Relaxed structures from a DFT study of these cases:
- an O vacancy near the interface of amorphous Al2O3 on amorphous InGaZnO4
- an O vacancy with added Cl near the interface of amorphous Al2O3 on amorphous InGaZnO4

They can include metastable forms and reference structures, such as a clean host or a free molecule. Learned potentials proposed many of the starting structures, and made any amorphous part.

A periodic cell (Al52ClGa20In20O157Zn20, charge +1), relaxed in r2SCAN:
270
Lattice="11 0 0 0 11 0 0 0 25.6374" pbc="T T T"
O 0.285 9.935 0.205
Ga 8.387 3.723 0.301
In 2.57 3.925 0.473
Zn 7.044 0.28 0.73
Zn 3.576 0.506 0.672
In 9.427 9.076 1.019
O 1.329 7.746 1.145
O 5.774 3.084 1.182
Ga 5.682 4.986 1.18
O 9.014 5.279 1.152
O 3.906 5.446 1.155
In 10.951 6.128 1.16
In 3.429 7.509 1.151
Cl 6.264 7.638 1.222
O 3.074 2.184 1.637
O 9.106 2.607 1.609
O 3.326 9.778 1.606
O 0.403 0.933 1.736
Zn 0.009 2.872 1.664
Zn 1.437 9.755 1.842
O 0.984 4.454 2.149
O 5.818 0.201 2.321
O 8.746 10.57 2.421
O 9.625 7.536 2.51
Ga 5.759 2.013 2.624
O 6.346 5.374 2.908
Zn 8.451 5.795 3.005
Ga 10.317 0.283 3.075
O 4.21 7.603 3.125
Ga 2.791 1.984 3.433
Zn 8.823 2.835 3.512
O 0.359 9.714 3.489
In 4.229 9.813 3.516
O 1.026 6.672 3.688
O 7.155 2.004 3.814
O 4.557 2.602 3.919
Ga 10.719 7.957 3.949
Ga 1.303 4.826 3.975
O 2.845 0.301 4.108
Zn 4.963 4.611 4.096
In 7.349 10.846 4.142
O 1.551 2.954 4.334
O 9.35 4.493 4.274
In 5.975 7.247 4.344
Zn 2.817 7.061 4.369
O 5.991 9.308 4.449
O 10.058 1.417 4.489
O 3.167 5.121 4.582
O 7.89 6.803 4.972
Zn 1.556 10.156 5.048
O 2.926 8.804 5.152
O 8.738 10.02 5.49
Ga 5.639 2.339 5.566
O 6.155 4.128 5.592
Zn 0.066 2.928 5.667
O 10.62 8.079 5.747
O 6.496 0.793 5.923
O 0.818 4.884 5.897
In 8.276 4.904 5.996
O 4.985 6.76 6.147
In 2.733 4.02 6.428
In 9.727 0.519 6.506
O 4.06 2.283 6.61
In 8.642 8.19 6.596
Zn 0.261 6.514 6.745
O 0.791 10.72 6.739
O 9.632 2.623 6.997
In 3.846 8.269 6.975
Zn 2.667 0.89 7.151
O 1.421 2.5 7.187
O 4.093 10.364 7.344
Zn 5.623 5.353 7.417
O 9.377 6.263 7.382
O 1.71 7.66 7.618
In 6.315 10.778 7.691
O 7.4 4.424 7.834
O 6.988 8.756 7.777
Ga 0.777 9.273 7.921
O 3.961 4.475 8.043
O 8.391 0.387 8.16
In 8.049 2.538 8.536
O 6.035 1.855 8.628
Ga 4.366 2.684 8.577
O 10.073 9.01 8.613
In 0.216 3.036 8.831
Zn 8.52 5.505 9.05
O 3.288 1.143 9.138
O 4.165 8.295 9.078
O 5.894 6.09 9.284
Ga 3.838 10.187 9.264
O 1.911 9.736 9.367
O 10.912 1.08 9.5
Zn 2.22 7.567 9.593
O 9.419 3.795 9.654
In 6.289 8.121 9.667
O 5.679 10.367 9.814
O 1.682 3.883 10.012
In 9.316 10.927 10.026
Zn 1.601 0.496 10.126
Ga 9.964 7.893 10.148
O 8.293 7.061 10.232
O 4.526 3.395 10.393
Ga 4.675 5.263 10.367
O 0.457 6.897 10.373
Zn 6.076 1.256 10.551
O 8.028 1.518 10.588
O 3.18 6.388 10.779
Ga 2.867 2.992 11.202
O 9.742 9.361 11.31
In 1.195 5.314 11.605
O 2.156 1.388 11.69
In 9.165 2.847 11.746
O 3.401 9.366 11.79
O 5.425 5.917 12.028
Zn 7.521 6.287 11.986
Ga 4.225 7.501 11.966
O 5.906 8.469 11.964
O 5.208 1.213 12.239
O 10.944 3.67 12.265
O 8.112 4.545 12.402
Zn 5.016 10.316 12.396
O 2.833 4.22 12.542
O 10.101 1.044 12.735
Ga 0.917 1.271 13.025
Ga 9.806 8.953 13.122
O 8.319 7.751 13.23
Ga 2.301 9.129 13.291
Zn 4.347 4.881 13.442
O 0.559 8.288 13.397
O 3.259 7.377 13.498
O 0.597 5.62 13.641
Ga 5.937 2.036 13.674
O 7.795 2.189 13.746
Ga 6.707 8.441 13.772
O 1.541 10.759 13.876
O 5.875 3.837 14.027
Al 0.063 4.004 14.056
Al 7.75 4.069 14.062
O 6.272 10.197 14.058
O 0.972 2.506 14.335
Al 0.671 7.003 14.636
O 9.511 9.942 14.626
In 9.323 1.074 14.778
O 9.44 3.817 14.845
O 7.478 5.591 15.045
O 3.156 9.268 15.081
O 5.753 7.622 15.227
O 4.139 5.719 15.333
Al 3.663 7.536 15.313
O 5.328 1.458 15.365
O 10.24 7.256 15.616
Al 1.974 10.466 15.602
O 1.995 6.806 15.74
Al 6.202 10.944 15.659
O 3.086 3.423 15.812
Al 5.837 5.712 15.827
Al 8.678 6.505 16.028
Al 1.425 2.539 16.07
O 0.683 4.285 16.076
Al 2.466 5.074 16.072
Al 9.864 8.988 16.107
O 7.838 0.343 16.213
O 2.267 1.014 16.294
O 0.525 9.675 16.346
Al 4.616 2.785 16.387
O 8.207 8.247 16.363
O 10.549 1.892 16.481
Al 9.835 3.598 16.664
O 5.757 4.123 16.775
O 5.565 9.77 16.799
Al 6.534 8.227 16.929
O 8.089 2.851 17.245
O 8.951 5.178 17.203
O 3.982 7.689 17.29
O 6.65 6.399 17.385
Al 7.288 4.367 17.626
O 2.775 10.198 17.716
Al 7.917 1.191 17.758
O 2.545 5.233 17.847
Al 4.224 9.331 17.846
O 4.312 1.968 17.912
O 1.566 2.598 18.05
Al 1.037 9.602 18.049
Al 2.664 1.079 18.121
Al 2.761 6.895 18.329
O 10.348 3.54 18.495
O 10.201 9.107 18.48
O 6.5 0.585 18.638
Al 10.909 1.811 18.612
Al 1.187 4.322 18.635
O 1.404 7.974 18.57
O 9.344 0.845 18.733
O 6.755 8.52 18.714
O 0.884 0.211 18.816
O 0.156 5.767 18.919
Al 9.483 5.071 19.202
Al 7.231 6.813 19.151
O 7.481 4.778 19.347
O 8.971 6.864 19.331
Al 10.722 7.463 19.263
Al 5.132 1.569 19.451
O 4.583 9.384 19.643
Al 9.53 10.325 19.6
Al 6.411 10.014 19.758
O 3.351 0.939 19.882
O 3.501 6.764 19.941
O 1.939 4.253 20.341
O 0.482 1.929 20.428
O 5.996 6.439 20.396
O 8.034 10.211 20.448
O 5.974 2.87 20.463
Al 1.018 0.211 20.689
Al 4.878 7.812 20.743
Al 6.193 4.683 20.819
O 5.602 0.405 20.868
O 9.773 4.728 20.936
O 2.129 9.764 20.863
Al 3.791 10.536 20.922
O 0.127 7.505 20.999
O 10.488 10.372 21.041
Al 2.986 5.505 21.064
Al 1.334 3.007 21.459
O 6.237 8.842 21.466
O 4.424 4.666 21.736
Al 6.634 1.713 21.768
Al 0.086 5.783 21.772
Al 1.698 8.174 21.768
O 1.837 6.287 22.146
O 3.665 8.163 22.059
Al 7.66 9.673 22.071
O 8.277 2.401 22.222
Al 8.897 4.228 22.401
O 7.187 4.885 22.382
O 1.036 0.479 22.508
O 2.723 2.471 22.499
O 0.461 3.972 22.618
O 3.892 10.954 22.732
Al 10.648 10.265 22.835
Al 4.171 3.372 22.921
O 9.109 9.1 22.927
O 7.093 0.175 22.97
O 5.607 2.33 23.121
O 9.844 5.933 23.078
Al 2.493 0.863 23.297
O 0.79 8.863 23.267
Al 9.387 7.491 23.687
Al 4.181 7.989 23.706
Al 5.407 10.955 23.667
Al 8.675 1.681 23.818
Al 6.637 5.784 23.823
O 5.152 6.604 24.024
O 10.032 0.564 24.137
O 7.689 7.201 24.132
O 9.335 3.555 24.202
O 5.41 9.244 24.187
Al 0.123 3.95 24.312
O 4.109 3.477 24.689
O 2.852 8.121 24.825
Al 6.772 8.463 24.925
O 2.167 0.553 24.96
Al 5.712 2.567 25.025
Al 1.044 8.428 25.014
O 5.216 0.796 25.229
O 7.516 1.982 25.163
O 6.746 4.642 25.223
O 1.025 5.165 25.199
O 10.295 7.665 25.203
O 0.606 2.598 25.351
Al 0.447 0.763 25.473
O 7.811 9.717 25.536

A periodic cell (Al52ClGa20In20O157Zn20, net moment 1 μB), relaxed in r2SCAN:
270
Lattice="11 0 0 0 11 0 0 0 25.6374" pbc="T T T"
O 0.297 9.937 0.185
Ga 8.383 3.738 0.302
In 2.57 3.924 0.476
Zn 3.59 0.504 0.679
Zn 7.18 0.317 0.807
In 9.448 9.075 1.012
O 9.026 5.285 1.144
O 3.908 5.45 1.137
O 1.327 7.753 1.136
O 5.77 3.076 1.163
Ga 5.679 4.975 1.169
In 10.961 6.13 1.173
In 3.426 7.514 1.154
Cl 6.261 7.657 1.218
O 3.074 2.182 1.638
O 9.095 2.608 1.6
O 3.322 9.778 1.603
O 0.394 0.933 1.722
Zn 0.002 2.874 1.668
Zn 1.433 9.762 1.842
O 0.995 4.449 2.137
O 5.826 0.207 2.309
O 8.72 10.609 2.369
O 9.617 7.546 2.503
Ga 5.739 2.017 2.616
O 6.349 5.366 2.885
Zn 8.442 5.803 3
Ga 10.298 0.292 3.062
O 4.202 7.601 3.125
Ga 2.779 1.99 3.436
Zn 8.814 2.847 3.512
O 0.335 9.721 3.475
In 4.213 9.813 3.524
O 1.012 6.672 3.664
O 7.141 2.022 3.804
O 4.544 2.611 3.915
Ga 1.291 4.827 3.974
Ga 10.707 7.958 3.95
O 2.826 0.305 4.105
Zn 4.961 4.624 4.087
In 7.326 10.859 4.138
O 1.524 2.954 4.319
O 9.364 4.506 4.258
Zn 2.804 7.061 4.367
In 5.967 7.251 4.357
O 10.041 1.429 4.468
O 5.975 9.314 4.454
O 3.158 5.123 4.577
O 7.891 6.803 4.96
Zn 1.532 10.16 5.048
O 2.904 8.806 5.148
O 8.735 10.02 5.452
Ga 5.633 2.357 5.561
O 6.152 4.144 5.584
Zn 0.066 2.942 5.671
O 10.622 8.09 5.749
O 6.479 0.803 5.915
O 0.818 4.9 5.897
In 8.288 4.901 5.992
O 4.971 6.764 6.156
In 2.735 4.054 6.448
In 9.714 0.528 6.477
O 4.055 2.308 6.613
In 8.628 8.195 6.575
O 0.783 10.736 6.744
Zn 0.255 6.525 6.758
O 9.623 2.641 6.984
In 3.829 8.276 6.977
Zn 2.659 0.907 7.142
O 1.421 2.521 7.189
O 4.082 10.375 7.345
Zn 5.63 5.364 7.414
O 9.371 6.277 7.384
O 1.7 7.671 7.632
In 6.3 10.79 7.687
O 7.395 4.43 7.831
O 6.984 8.773 7.774
Ga 0.771 9.288 7.927
O 8.382 0.399 8.134
O 3.968 4.492 8.071
In 8.047 2.543 8.528
O 6.03 1.858 8.629
Ga 4.363 2.691 8.58
O 10.071 9.03 8.638
In 0.21 3.053 8.828
Zn 8.512 5.515 9.044
O 3.275 1.16 9.14
O 4.157 8.306 9.085
O 5.903 6.101 9.288
Ga 3.827 10.2 9.264
O 1.904 9.753 9.378
O 10.889 1.117 9.552
Zn 2.22 7.583 9.603
O 9.41 3.805 9.656
In 6.29 8.135 9.662
O 5.659 10.38 9.833
O 1.688 3.882 10.019
In 9.305 10.902 9.988
Zn 1.586 0.515 10.126
O 8.296 7.062 10.245
Ga 9.967 7.894 10.162
Ga 4.673 5.264 10.348
O 4.535 3.394 10.404
O 0.466 6.907 10.395
Zn 6.077 1.268 10.553
O 8.029 1.507 10.586
O 3.182 6.386 10.782
Ga 2.873 2.987 11.204
O 9.751 9.365 11.325
In 1.21 5.316 11.606
O 2.164 1.384 11.703
In 9.175 2.84 11.722
O 3.398 9.357 11.803
O 5.427 5.913 12.025
Zn 7.52 6.272 11.975
Ga 4.226 7.497 11.969
O 5.903 8.469 11.979
O 5.209 1.214 12.248
O 10.943 3.679 12.258
O 8.114 4.529 12.407
Zn 5.029 10.314 12.37
O 2.834 4.212 12.551
O 10.107 1.066 12.768
Ga 0.927 1.272 13.037
Ga 9.806 8.941 13.124
O 8.321 7.734 13.244
Ga 2.303 9.125 13.299
Zn 4.355 4.879 13.43
O 0.564 8.282 13.415
O 3.263 7.367 13.507
Ga 5.936 2.033 13.683
O 0.617 5.609 13.659
O 7.79 2.184 13.776
Ga 6.708 8.435 13.77
O 1.542 10.756 13.889
O 5.873 3.835 14.04
Al 0.059 3.997 14.037
Al 7.756 4.056 14.066
O 6.282 10.193 14.064
O 0.986 2.52 14.342
Al 0.68 6.996 14.647
O 9.511 9.932 14.628
In 9.324 1.065 14.784
O 9.452 3.823 14.851
O 7.481 5.577 15.053
O 3.154 9.258 15.092
O 5.756 7.611 15.231
O 4.14 5.71 15.339
Al 3.669 7.527 15.315
O 5.331 1.45 15.377
O 10.246 7.246 15.624
Al 1.974 10.459 15.611
Al 6.21 10.937 15.662
O 3.089 3.415 15.824
Al 5.838 5.697 15.826
O 2.001 6.801 15.757
Al 8.683 6.495 16.026
Al 1.427 2.537 16.079
O 0.689 4.28 16.125
Al 2.473 5.067 16.079
Al 9.865 8.979 16.103
O 7.846 0.33 16.222
O 2.266 1.008 16.301
Al 4.619 2.776 16.394
O 8.211 8.235 16.368
O 0.522 9.67 16.354
O 10.553 1.887 16.485
Al 9.847 3.597 16.666
O 5.757 4.113 16.784
O 5.569 9.763 16.799
Al 6.534 8.216 16.927
O 8.093 2.845 17.244
O 8.955 5.173 17.208
O 3.99 7.684 17.292
O 6.65 6.389 17.388
Al 7.293 4.361 17.626
O 2.774 10.191 17.718
Al 7.921 1.186 17.761
Al 4.226 9.327 17.843
O 4.312 1.959 17.918
O 2.559 5.227 17.855
Al 2.663 1.073 18.127
O 1.568 2.589 18.06
Al 1.036 9.596 18.056
Al 2.764 6.892 18.326
O 10.346 3.533 18.502
O 10.205 9.103 18.494
O 6.503 0.578 18.635
Al 10.911 1.807 18.62
Al 1.183 4.321 18.618
O 1.405 7.968 18.57
O 9.347 0.842 18.739
O 6.759 8.513 18.711
O 0.885 0.207 18.82
O 0.152 5.764 18.903
Al 9.483 5.066 19.202
Al 7.231 6.806 19.15
O 7.486 4.769 19.348
O 8.97 6.858 19.338
Al 10.722 7.457 19.264
Al 5.136 1.56 19.454
O 4.584 9.377 19.638
Al 9.533 10.324 19.608
Al 6.412 10.005 19.756
O 3.346 0.93 19.887
O 3.499 6.764 19.939
O 1.927 4.257 20.335
O 0.482 1.925 20.434
O 5.993 6.429 20.388
O 8.034 10.208 20.449
O 5.982 2.857 20.46
Al 1.026 0.208 20.692
Al 4.879 7.803 20.739
Al 6.191 4.671 20.817
O 5.598 0.395 20.86
O 9.781 4.72 20.934
O 2.13 9.755 20.856
Al 3.795 10.526 20.923
O 0.133 7.494 20.996
O 10.492 10.374 21.046
Al 2.985 5.5 21.055
Al 1.337 3.007 21.457
O 6.241 8.83 21.453
O 4.421 4.653 21.712
Al 6.631 1.698 21.778
Al 0.092 5.776 21.776
Al 1.703 8.17 21.766
O 1.845 6.284 22.146
O 3.669 8.167 22.054
Al 7.657 9.666 22.07
O 8.28 2.391 22.222
Al 8.896 4.226 22.395
O 7.191 4.883 22.373
O 1.051 0.472 22.508
O 2.731 2.471 22.491
O 0.47 3.976 22.619
O 3.898 10.945 22.731
Al 10.655 10.265 22.838
Al 4.175 3.379 22.922
O 9.111 9.096 22.922
O 7.068 0.157 22.96
O 5.618 2.355 23.116
O 9.836 5.932 23.071
Al 2.507 0.866 23.298
O 0.796 8.86 23.258
Al 9.38 7.488 23.686
Al 4.183 7.952 23.7
Al 5.402 10.916 23.684
Al 8.698 1.705 23.826
Al 6.635 5.78 23.816
O 5.118 6.538 23.967
O 10.04 0.569 24.128
O 7.673 7.21 24.126
O 9.338 3.556 24.193
O 5.415 9.204 24.184
Al 0.127 3.956 24.314
O 4.105 3.468 24.686
O 2.855 8.108 24.816
Al 6.8 8.49 24.943
O 2.176 0.564 24.959
Al 5.705 2.537 25.018
Al 1.049 8.422 25.007
O 5.202 0.786 25.212
O 7.522 1.974 25.159
O 6.761 4.653 25.221
O 1.026 5.173 25.194
O 10.299 7.664 25.189
O 0.603 2.602 25.346
Al 0.458 0.768 25.47
O 7.843 9.741 25.521

A periodic cell (Al52ClGa20In20O157Zn20, charge +1), relaxed in r2SCAN:
270
Lattice="11 0 0 0 11 0 0 0 25.6374" pbc="T T T"
O 0.253 9.927 0.201
Ga 8.401 3.692 0.286
In 2.57 3.935 0.474
Zn 6.934 0.176 0.695
Zn 3.553 0.508 0.677
In 9.366 9.051 0.982
O 8.991 5.264 1.141
O 3.911 5.46 1.133
In 10.936 6.12 1.149
O 1.327 7.738 1.145
O 5.769 3.105 1.208
Ga 5.689 5.008 1.202
In 3.424 7.519 1.161
Cl 6.271 7.63 1.257
O 3.059 2.192 1.637
O 9.126 2.596 1.609
O 3.306 9.782 1.614
O 0.401 0.917 1.733
Zn 0.028 2.86 1.665
Zn 1.411 9.751 1.836
O 0.982 4.457 2.145
O 5.785 0.192 2.33
O 8.727 10.539 2.409
O 9.615 7.521 2.496
Ga 5.761 2.006 2.627
O 6.34 5.372 2.934
Zn 8.449 5.784 3
Ga 10.293 0.267 3.055
O 4.191 7.602 3.136
Ga 2.784 1.983 3.436
Zn 8.824 2.826 3.504
O 0.344 9.707 3.489
In 4.21 9.812 3.528
O 1.014 6.668 3.693
O 7.159 1.988 3.808
O 4.553 2.592 3.922
Ga 10.703 7.951 3.939
Ga 1.292 4.824 3.975
O 2.83 0.304 4.12
Zn 4.955 4.601 4.112
In 7.338 10.833 4.134
O 1.535 2.952 4.327
O 9.345 4.486 4.272
In 5.967 7.243 4.343
Zn 2.801 7.059 4.377
O 10.05 1.4 4.476
O 5.975 9.303 4.456
O 3.158 5.116 4.586
O 7.881 6.797 4.978
Zn 1.533 10.152 5.046
O 2.909 8.804 5.161
O 8.722 10.011 5.487
Ga 5.628 2.329 5.571
O 6.151 4.115 5.6
Zn 0.061 2.922 5.665
O 10.608 8.075 5.74
O 6.487 0.784 5.919
O 0.811 4.881 5.901
In 8.273 4.895 5.996
O 4.976 6.754 6.15
In 2.725 4.022 6.436
In 9.714 0.514 6.491
O 4.05 2.281 6.614
In 8.63 8.18 6.588
Zn 0.254 6.516 6.741
O 0.779 10.718 6.743
O 9.624 2.619 6.987
In 3.84 8.267 6.976
Zn 2.66 0.886 7.149
O 1.414 2.497 7.188
O 4.089 10.361 7.345
Zn 5.621 5.35 7.418
O 9.373 6.261 7.383
O 1.7 7.66 7.622
In 6.312 10.773 7.689
O 7.398 4.422 7.837
O 6.986 8.752 7.78
Ga 0.772 9.274 7.928
O 3.958 4.473 8.048
O 8.389 0.386 8.154
In 8.048 2.534 8.534
O 6.033 1.851 8.627
Ga 4.363 2.68 8.579
O 10.071 9.016 8.63
In 0.214 3.034 8.833
Zn 8.52 5.504 9.05
O 3.285 1.141 9.139
O 4.161 8.292 9.079
O 5.894 6.088 9.286
Ga 3.836 10.184 9.265
O 1.909 9.736 9.372
O 10.909 1.086 9.518
Zn 2.218 7.565 9.596
O 9.418 3.792 9.654
In 6.287 8.118 9.667
O 5.677 10.363 9.816
O 1.681 3.882 10.015
In 9.316 10.915 10.015
Zn 1.6 0.496 10.13
O 8.292 7.057 10.238
Ga 9.963 7.892 10.161
O 4.527 3.393 10.395
Ga 4.674 5.26 10.366
O 0.457 6.898 10.383
Zn 6.079 1.251 10.549
O 8.031 1.51 10.587
O 3.181 6.385 10.781
Ga 2.867 2.992 11.203
O 9.738 9.362 11.321
In 1.196 5.313 11.609
O 2.159 1.388 11.694
In 9.167 2.84 11.745
O 3.404 9.362 11.79
O 5.426 5.914 12.029
Zn 7.524 6.283 11.988
Ga 4.227 7.497 11.968
O 5.909 8.465 11.969
O 5.213 1.21 12.239
O 10.944 3.668 12.268
O 8.115 4.54 12.407
Zn 5.021 10.312 12.393
O 2.834 4.218 12.546
O 10.102 1.045 12.747
Ga 0.919 1.273 13.027
Ga 9.808 8.954 13.134
O 8.324 7.746 13.24
Ga 2.304 9.126 13.291
Zn 4.35 4.879 13.443
O 0.562 8.287 13.403
O 3.262 7.375 13.502
O 0.6 5.618 13.649
Ga 5.941 2.034 13.672
O 7.797 2.188 13.753
Ga 6.711 8.438 13.774
O 1.546 10.758 13.872
O 5.876 3.834 14.032
Al 0.063 4.002 14.057
Al 7.753 4.065 14.067
O 6.277 10.194 14.06
O 0.974 2.506 14.341
Al 0.675 7.003 14.642
O 9.517 9.938 14.643
In 9.326 1.07 14.783
O 9.443 3.817 14.853
O 7.481 5.589 15.052
O 3.164 9.269 15.082
O 5.758 7.621 15.232
O 4.143 5.72 15.336
Al 3.668 7.537 15.315
O 5.33 1.456 15.364
O 10.248 7.254 15.628
Al 1.98 10.467 15.594
O 2.001 6.807 15.746
Al 6.204 10.943 15.659
O 3.09 3.424 15.812
Al 5.84 5.713 15.832
Al 8.685 6.504 16.029
Al 1.431 2.539 16.073
O 0.688 4.284 16.087
Al 2.471 5.074 16.075
Al 9.873 8.986 16.129
O 7.838 0.345 16.218
O 2.272 1.011 16.294
O 0.541 9.671 16.345
Al 4.622 2.787 16.383
O 8.212 8.242 16.37
O 10.553 1.89 16.49
Al 9.841 3.599 16.669
O 5.761 4.123 16.777
O 5.574 9.772 16.806
Al 6.54 8.226 16.933
O 8.955 5.178 17.209
O 8.092 2.853 17.255
O 3.99 7.691 17.297
O 6.649 6.399 17.394
Al 7.291 4.37 17.63
O 2.789 10.2 17.727
Al 7.919 1.192 17.762
O 4.319 1.969 17.907
O 2.553 5.232 17.851
Al 4.235 9.331 17.854
Al 1.053 9.601 18.046
Al 2.672 1.078 18.118
O 1.574 2.595 18.051
Al 2.771 6.894 18.335
O 10.355 3.539 18.498
O 10.202 9.103 18.461
Al 10.912 1.806 18.606
Al 1.196 4.318 18.636
O 1.411 7.973 18.574
O 6.504 0.59 18.651
O 9.347 0.839 18.733
O 6.76 8.523 18.722
O 0.89 0.207 18.814
O 0.166 5.762 18.928
Al 9.489 5.069 19.204
Al 7.238 6.815 19.154
O 8.978 6.863 19.329
Al 10.729 7.461 19.259
Al 5.131 1.572 19.449
O 7.48 4.782 19.353
Al 9.531 10.316 19.593
O 4.593 9.39 19.656
Al 6.419 10.017 19.768
O 3.366 0.941 19.88
O 3.513 6.761 19.947
O 1.957 4.247 20.343
O 0.485 1.925 20.422
O 6.008 6.45 20.409
O 5.957 2.888 20.462
O 8.041 10.209 20.456
Al 1.015 0.206 20.686
Al 6.204 4.695 20.824
Al 4.887 7.819 20.751
O 5.619 0.413 20.885
O 9.769 4.723 20.936
O 2.136 9.764 20.867
Al 3.791 10.544 20.926
O 0.131 7.506 20.993
O 10.494 10.358 21.03
Al 2.994 5.505 21.072
Al 1.332 3.004 21.456
O 6.243 8.851 21.489
Al 6.645 1.735 21.74
O 4.434 4.684 21.779
Al 0.09 5.778 21.763
Al 1.694 8.169 21.768
O 1.837 6.287 22.142
O 3.67 8.153 22.066
Al 7.672 9.681 22.087
O 8.269 2.42 22.211
Al 8.906 4.23 22.416
O 7.18 4.888 22.393
O 1.023 0.476 22.503
O 2.715 2.466 22.501
O 0.463 3.969 22.613
O 3.88 10.969 22.726
Al 10.647 10.257 22.829
Al 4.169 3.348 22.918
O 9.124 9.096 22.92
O 7.158 0.218 22.984
O 5.58 2.257 23.117
O 9.861 5.935 23.066
Al 2.475 0.858 23.299
O 0.792 8.857 23.266
Al 5.415 0.073 23.647
Al 9.415 7.491 23.679
Al 4.18 8.113 23.717
Al 8.601 1.597 23.784
Al 6.665 5.795 23.839
O 10.009 0.547 24.123
O 5.307 6.844 24.14
O 7.748 7.172 24.145
O 9.33 3.573 24.196
O 5.397 9.364 24.177
Al 0.116 3.936 24.307
O 4.121 3.499 24.678
O 2.85 8.144 24.832
Al 6.656 8.354 24.864
O 2.149 0.535 24.959
Al 1.037 8.43 25.021
Al 5.722 2.61 25.057
O 7.506 1.994 25.157
O 6.706 4.625 25.209
O 1.024 5.152 25.194
O 10.309 7.651 25.2
O 5.203 0.84 25.254
O 0.597 2.583 25.343
Al 0.422 0.753 25.468
O 7.729 9.636 25.503
